Relaxed structures: C2/c Bi2Ti4O11(100) on R-3m Bi2GeTe4(0001)

2 cells of Bi2Ti4O11(100) on 7 of Bi2GeTe4(0001), with [010] along [10-10]; the film is strained by +1.5% and −1.3% in the plane and +0.3% along its normal. The learned potential PET-MAD placed the film on the substrate, for up to three pairs of terminations. DFT then relaxed up to 6 Å on each side of the interface, with the rest of the substrate held and the rest of the film rigid, and the same atoms of each slab alone.

The interface (52 Bi, 14 Ge, 132 O, 56 Te and 48 Ti atoms), relaxed in r2SCAN+rVV10:
302
Lattice="0 7.5043 0 -15.1641 -3.7521 0 0 0 64.8" pbc="T T F"
Te -12.995 -2.5 6.598
Te -15.161 1.252 6.598
Te -10.829 1.252 6.598
Te -6.496 1.252 6.598
Te -2.163 1.252 6.598
Te -8.662 5.005 6.598
Te -4.33 5.005 6.598
Bi -15.159 -3.751 8.341
Bi -12.992 0.001 8.341
Bi -8.66 0.002 8.341
Bi -4.327 0.001 8.341
Bi -10.826 3.754 8.341
Bi -6.493 3.754 8.341
Bi -2.161 3.754 8.341
Te -15.162 -1.249 10.448
Te -10.83 -1.249 10.448
Te -6.497 -1.249 10.448
Te -12.996 2.503 10.448
Te -8.663 2.503 10.448
Te -4.331 2.503 10.448
Te -2.164 6.255 10.448
Ge -12.998 -2.501 12.085
Ge -10.832 1.251 12.085
Ge -6.499 1.251 12.085
Ge -2.166 1.251 12.085
Ge -8.665 5.003 12.085
Ge -4.333 5.003 12.085
Ge 0 5.003 12.085
Te -12.998 0 13.732
Te -8.665 0 13.732
Te -4.333 0 13.732
Te 0 0 13.732
Te -10.832 3.752 13.732
Te -6.499 3.752 13.732
Te -2.166 3.752 13.732
Bi -10.832 -1.251 15.825
Bi -6.499 -1.251 15.825
Bi -12.998 2.501 15.825
Bi -8.665 2.501 15.825
Bi -4.333 2.501 15.825
Bi 0 2.501 15.825
Bi -2.166 6.254 15.825
Te -12.998 -2.501 17.571
Te -10.832 1.251 17.571
Te -6.499 1.251 17.571
Te -2.166 1.251 17.571
Te -8.665 5.003 17.571
Te -4.333 5.003 17.571
Te 0 5.003 17.571
Te -12.998 0 20.692
Te -8.665 0 20.692
Te -4.333 0 20.692
Te 0 0 20.692
Te -10.832 3.752 20.692
Te -6.499 3.752 20.692
Te -2.166 3.752 20.692
Bi -10.832 -1.251 22.438
Bi -6.499 -1.251 22.438
Bi -12.998 2.501 22.438
Bi -8.665 2.501 22.438
Bi -4.333 2.501 22.438
Bi 0 2.501 22.438
Bi -2.166 6.254 22.438
Te -12.998 -2.501 24.531
Te -10.832 1.251 24.531
Te -6.499 1.251 24.531
Te -2.166 1.251 24.531
Te -8.665 5.003 24.531
Te -4.333 5.003 24.531
Te 0 5.003 24.531
Ge -12.998 0 26.178
Ge -8.665 0 26.178
Ge -4.333 0 26.178
Ge 0 0 26.178
Ge -10.832 3.752 26.178
Ge -6.499 3.752 26.178
Ge -2.166 3.752 26.178
Te -6.498 -1.259 27.821
Te -15.151 -1.227 27.831
Te -10.858 -1.23 27.816
Te -13.003 2.515 27.846
Te -8.675 2.5 27.819
Te -4.325 2.516 27.828
Te -2.16 6.271 27.839
Bi -6.486 1.183 29.853
Bi -10.862 1.257 29.927
Bi -2.159 1.287 29.945
Bi -8.715 4.984 29.872
Bi -4.277 5.023 29.914
Bi -13.019 -2.505 29.961
Bi -0.019 5.006 29.981
Te -6.529 3.75 31.529
Te -8.665 -0.018 31.624
Te -4.309 0.033 31.646
Te -13.001 0.015 31.694
Te -0.018 0.021 31.71
Te -10.828 3.757 31.68
Te -2.185 3.772 31.723
O -5.12 3.345 34.403
Bi -6.682 1.292 34.534
O -5.226 -0.717 34.616
Bi -6.579 5.001 34.747
O -8.129 -0.234 35.229
O -8.012 2.939 35.253
O -2.55 1.139 35.64
O -2.538 5.247 35.649
Bi -4.081 3.104 36.197
Bi -3.97 -0.638 36.298
O -5.597 1.456 36.387
O -5.421 4.9 36.571
O -0.722 3.187 36.766
O -0.64 6.936 36.826
Ti -1.201 1.297 36.871
O -8.088 5.083 36.873
Ti -1.206 5.062 36.893
Ti -8.491 -0.519 36.974
Ti -8.498 3.176 37.013
O -8.325 1.328 37.36
O -14.418 -2.432 37.697
O -14.431 1.298 37.703
O -6.763 -0.543 37.863
O -10.081 3.329 37.941
O -10.054 -0.661 37.975
O -6.912 3.214 38.087
Ti -14.29 -0.563 38.233
Ti -14.301 3.193 38.228
Ti -6.598 1.321 38.338
O -2.232 1.307 38.319
Ti -6.564 5.087 38.306
O -2.293 5.073 38.309
O -12.624 -0.577 38.983
O -4.867 1.423 39.005
O -12.615 3.155 38.968
O -4.937 5.158 39.139
Ti -10.857 -0.561 39.576
Ti -10.869 3.217 39.558
O -0.076 3.192 39.73
O -0.063 6.939 39.737
Ti -3.272 1.329 39.843
O -7.566 5.185 39.818
O -7.412 1.228 39.936
Ti -3.278 5.08 39.872
O -10.566 1.333 39.985
O -10.626 -2.437 40.082
O -3.057 -0.541 40.203
O -3.055 3.208 40.203
O -9.233 -0.551 40.95
O -9.146 3.189 40.897
Ti -8.889 1.283 41.138
O -1.581 1.336 41.07
Ti -1.302 3.221 41.14
Ti -8.889 5.036 41.138
O -1.594 5.09 41.069
Ti -1.302 6.973 41.14
Bi -13.494 -2.17 41.611
Bi -5.913 -0.794 41.608
Bi -13.494 1.582 41.611
Bi -5.913 2.958 41.608
O -12.014 -0.512 41.683
O -4.428 1.304 41.682
O -12.014 3.24 41.683
O -4.428 5.057 41.682
O -14.916 -0.579 42.375
O -7.336 1.381 42.374
O -14.916 3.173 42.375
O -7.336 5.133 42.374
O -2.237 -0.511 42.944
O -9.814 1.283 42.94
O -2.237 3.241 42.944
O -9.814 5.036 42.94
O -12.726 -2.386 43.63
O -5.135 -0.576 43.624
O -12.726 1.366 43.63
O -5.135 3.176 43.624
Bi -11.244 -0.28 43.706
Bi -3.663 1.09 43.7
Bi -11.244 3.472 43.706
Bi -3.663 4.842 43.7
Ti -8.266 1.38 44.174
Ti -0.691 3.194 44.177
Ti -8.266 5.132 44.174
Ti -0.691 6.946 44.177
O -7.954 -0.524 44.297
O -0.37 1.326 44.296
O -7.954 3.228 44.297
O -0.37 5.078 44.296
O -14.085 -0.538 45.157
O -6.501 1.351 45.153
O -14.085 3.214 45.157
O -6.501 5.103 45.153
Ti -13.86 -2.397 45.533
Ti -6.278 -0.524 45.534
O -9.564 1.32 45.521
Ti -13.86 1.355 45.533
Ti -6.278 3.229 45.534
O -1.978 3.203 45.527
O -9.564 5.072 45.521
O -1.978 6.955 45.527
O -12.164 -2.509 46.305
O -4.585 -0.477 46.308
O -12.164 1.243 46.305
O -4.585 3.275 46.308
O -14.772 -2.418 47.102
Ti -10.48 -2.441 47.088
Ti -2.899 -0.564 47.093
O -7.189 -0.535 47.102
O -14.772 1.334 47.102
Ti -10.48 1.312 47.088
O -7.189 3.217 47.102
Ti -2.899 3.188 47.093
O -10.248 -0.567 47.465
O -2.668 1.323 47.467
O -10.248 3.185 47.465
O -2.668 5.075 47.467
O -8.796 1.311 48.329
O -1.219 3.213 48.335
O -8.796 5.063 48.329
O -1.219 6.965 48.335
Ti -8.489 -0.593 48.446
Ti -0.902 1.345 48.448
Ti -8.489 3.16 48.446
Ti -0.902 5.097 48.448
Bi -13.095 -0.294 48.919
Bi -5.513 1.082 48.916
Bi -13.095 3.458 48.919
Bi -5.513 4.834 48.916
O -11.614 -2.388 48.991
O -4.029 -0.572 48.99
O -11.614 1.364 48.991
O -4.029 3.181 48.99
O -14.516 -2.455 49.683
O -6.936 -0.495 49.682
O -14.516 1.297 49.683
O -6.936 3.257 49.682
O -9.415 -0.593 50.248
O -9.415 3.159 50.248
O -1.838 1.365 50.252
O -1.838 5.117 50.252
O -12.326 -0.51 50.939
O -4.736 1.3 50.933
O -12.326 3.242 50.939
O -4.736 5.052 50.933
Bi -10.844 -2.156 51.014
Bi -3.263 -0.786 51.009
Bi -10.844 1.596 51.014
Bi -3.263 2.966 51.009
Ti -7.866 -0.496 51.482
Ti -0.291 1.318 51.485
Ti -7.866 3.256 51.482
Ti -0.291 5.07 51.485
O -15.134 -0.55 51.604
O -7.555 1.352 51.605
O -15.134 3.202 51.604
O -7.555 5.104 51.605
O -13.686 -2.419 52.423
O -13.686 1.333 52.423
O -6.194 -0.534 52.612
O -6.194 3.218 52.612
O -9.27 -0.538 52.746
O -9.27 3.214 52.746
Ti -13.471 -0.532 52.775
Ti -13.471 3.22 52.775
O -1.528 1.35 52.883
O -1.528 5.102 52.883
Ti -5.908 1.339 53.069
Ti -5.908 5.091 53.069
O -11.859 -0.614 53.595
O -4.148 1.373 53.644
O -11.859 3.139 53.595
O -4.148 5.125 53.644
O -14.5 -0.534 54.308
Ti -10.159 -0.53 54.308
O -14.5 3.218 54.308
Ti -10.159 3.222 54.308
Ti -2.473 1.346 54.383
Ti -2.473 5.098 54.383
O -9.935 -2.413 54.656
O -9.935 1.339 54.656
O -6.688 1.333 54.676
O -6.688 5.086 54.676
O -2.345 -0.527 54.917
O -2.345 3.225 54.917
O -8.514 -0.539 55.461
O -8.514 3.213 55.461
Ti -8.277 1.34 55.643
Ti -8.277 5.093 55.643
Ti -0.39 3.238 55.728
Ti -0.39 6.99 55.728
O -0.906 1.35 55.815
O -0.906 5.102 55.815
O -11.213 -0.504 56.211
O -11.213 3.248 56.211
Bi -12.736 -2.195 56.388
Bi -12.736 1.557 56.388
O -14.21 -0.563 56.974
O -14.21 3.189 56.974
O -8.775 1.31 57.395
O -8.775 5.062 57.395
Bi -10.231 -0.25 58.078
Bi -10.231 3.502 58.078
O -11.666 -2.361 58.199
O -11.666 1.391 58.199

The strained slab of C2/c Bi2Ti4O11(100) alone (24 Bi, 132 O and 48 Ti atoms), relaxed in r2SCAN+rVV10:
204
Lattice="0 7.5043 0 -15.1641 -3.7521 0 0 0 38.4" pbc="T T F"
O -5.137 3.364 7.293
Bi -6.674 1.294 7.448
O -5.217 -0.695 7.522
Bi -6.543 5.021 7.639
O -8.109 -0.226 8.14
O -7.996 2.941 8.175
O -2.561 1.122 8.585
O -2.562 5.245 8.604
Bi -4.085 3.138 9.087
Bi -3.968 -0.597 9.218
O -5.602 1.468 9.281
O -5.456 4.9 9.464
O -0.732 3.185 9.701
Ti -1.202 1.299 9.813
O -8.102 5.09 9.799
Ti -1.212 5.062 9.831
O -0.647 6.932 9.768
Ti -8.487 -0.513 9.889
Ti -8.493 3.184 9.926
O -8.324 1.332 10.278
O -14.424 -2.433 10.629
O -14.432 1.295 10.635
O -6.763 -0.537 10.778
O -10.047 -0.652 10.899
O -10.081 3.324 10.859
O -6.918 3.218 11.014
Ti -14.293 -0.563 11.164
Ti -14.305 3.19 11.16
Ti -6.576 5.093 11.231
Ti -6.607 1.326 11.266
O -2.228 1.305 11.259
O -2.281 5.068 11.256
O -12.622 -0.58 11.906
O -4.868 1.419 11.915
O -12.614 3.156 11.89
O -4.935 5.144 12.037
Ti -10.856 -0.561 12.496
Ti -10.869 3.217 12.473
O -0.076 3.191 12.662
O -7.563 5.196 12.745
O -0.064 6.935 12.67
Ti -3.284 1.327 12.774
Ti -3.288 5.077 12.801
O -7.413 1.223 12.861
O -10.568 1.333 12.91
O -10.624 -2.438 13.002
O -3.069 -0.543 13.132
O -3.066 3.205 13.135
O -9.143 3.19 13.819
O -9.238 -0.551 13.877
O -1.589 1.333 13.998
O -1.602 5.087 13.999
Ti -8.897 1.282 14.066
Ti -1.31 3.219 14.068
Ti -8.897 5.034 14.066
Ti -1.31 6.971 14.068
Bi -13.502 -2.172 14.539
Bi -5.921 -0.796 14.535
Bi -13.502 1.58 14.539
Bi -5.921 2.956 14.535
O -12.021 -0.514 14.611
O -4.436 1.303 14.61
O -12.021 3.238 14.611
O -4.436 5.055 14.61
O -14.924 -0.581 15.302
O -7.344 1.379 15.302
O -14.924 3.171 15.302
O -7.344 5.131 15.302
O -2.245 -0.513 15.871
O -9.822 1.281 15.867
O -2.245 3.239 15.871
O -9.822 5.034 15.867
O -12.733 -2.388 16.558
O -5.143 -0.578 16.552
Bi -11.252 -0.282 16.634
Bi -3.671 1.088 16.628
O -12.733 1.364 16.558
O -5.143 3.174 16.552
Bi -11.252 3.47 16.634
Bi -3.671 4.84 16.628
Ti -8.274 1.378 17.102
Ti -0.699 3.192 17.104
Ti -8.274 5.13 17.102
Ti -0.699 6.944 17.104
O -7.962 -0.526 17.224
O -0.378 1.324 17.223
O -7.962 3.226 17.224
O -0.378 5.076 17.223
O -14.093 -0.54 18.085
O -6.509 1.349 18.081
O -14.093 3.212 18.085
O -6.509 5.101 18.081
O -9.572 1.318 18.448
O -9.572 5.07 18.448
Ti -13.867 -2.399 18.46
Ti -6.285 -0.525 18.462
Ti -13.867 1.353 18.46
Ti -6.285 3.227 18.462
O -1.986 3.201 18.455
O -1.986 6.953 18.455
O -12.172 -2.511 19.232
O -4.593 -0.479 19.235
O -12.172 1.241 19.232
O -4.593 3.273 19.235
O -14.78 -2.42 20.03
Ti -10.488 -2.442 20.015
Ti -2.907 -0.566 20.02
O -7.197 -0.537 20.029
O -14.78 1.332 20.03
Ti -10.488 1.31 20.015
O -7.197 3.216 20.029
Ti -2.907 3.186 20.02
O -10.256 -0.569 20.393
O -2.676 1.321 20.395
O -10.256 3.183 20.393
O -2.676 5.073 20.395
O -8.804 1.309 21.256
O -1.227 3.211 21.263
O -8.804 5.061 21.256
O -1.227 6.963 21.263
Ti -8.497 -0.595 21.374
Ti -0.91 1.343 21.376
Ti -8.497 3.158 21.374
Ti -0.91 5.095 21.376
Bi -13.103 -0.296 21.847
Bi -5.521 1.08 21.844
Bi -13.103 3.456 21.847
Bi -5.521 4.832 21.844
O -11.622 -2.39 21.919
O -4.037 -0.574 21.918
O -11.622 1.362 21.919
O -4.037 3.179 21.918
O -14.524 -2.457 22.61
O -6.944 -0.497 22.61
O -14.524 1.295 22.61
O -6.944 3.255 22.61
O -9.423 -0.595 23.176
O -1.845 1.363 23.18
O -9.423 3.158 23.176
O -1.845 5.115 23.18
Bi -10.852 -2.158 23.942
Bi -3.271 -0.788 23.936
O -12.334 -0.512 23.866
O -4.744 1.298 23.86
Bi -10.852 1.594 23.942
Bi -3.271 2.964 23.936
O -12.334 3.24 23.866
O -4.744 5.05 23.86
Ti -7.874 -0.498 24.41
Ti -0.299 1.316 24.413
Ti -7.874 3.254 24.41
Ti -0.299 5.068 24.413
O -15.142 -0.552 24.532
O -7.563 1.35 24.533
O -15.142 3.2 24.532
O -7.563 5.102 24.533
O -13.694 -2.421 25.35
O -13.694 1.331 25.35
O -6.202 -0.536 25.54
O -6.202 3.216 25.54
Ti -13.479 -0.534 25.703
O -9.278 -0.539 25.674
Ti -13.479 3.218 25.703
O -9.278 3.213 25.674
O -1.536 1.348 25.81
O -1.536 5.1 25.81
Ti -5.915 1.337 25.997
Ti -5.915 5.089 25.997
O -11.867 -0.615 26.523
O -11.867 3.137 26.523
O -4.156 1.371 26.572
O -4.156 5.123 26.572
O -14.507 -0.536 27.236
Ti -10.167 -0.532 27.235
O -14.507 3.216 27.236
Ti -10.167 3.22 27.235
Ti -2.481 1.344 27.31
Ti -2.481 5.096 27.31
O -9.943 -2.415 27.584
O -9.943 1.337 27.584
O -6.696 1.332 27.604
O -6.696 5.084 27.604
O -2.353 -0.529 27.844
O -2.353 3.223 27.844
O -8.522 -0.541 28.388
O -8.522 3.211 28.388
Ti -8.285 1.338 28.57
Ti -8.285 5.091 28.57
O -0.914 1.348 28.742
Ti -0.398 3.236 28.655
O -0.914 5.1 28.742
Ti -0.398 6.988 28.655
O -11.221 -0.505 29.139
O -11.221 3.247 29.139
Bi -12.744 -2.197 29.316
Bi -12.744 1.555 29.316
O -14.217 -0.565 29.902
O -14.217 3.187 29.902
O -8.782 1.308 30.323
O -8.782 5.06 30.323
Bi -10.239 -0.252 31.005
Bi -10.239 3.5 31.005
O -11.674 -2.363 31.127
O -11.674 1.389 31.127
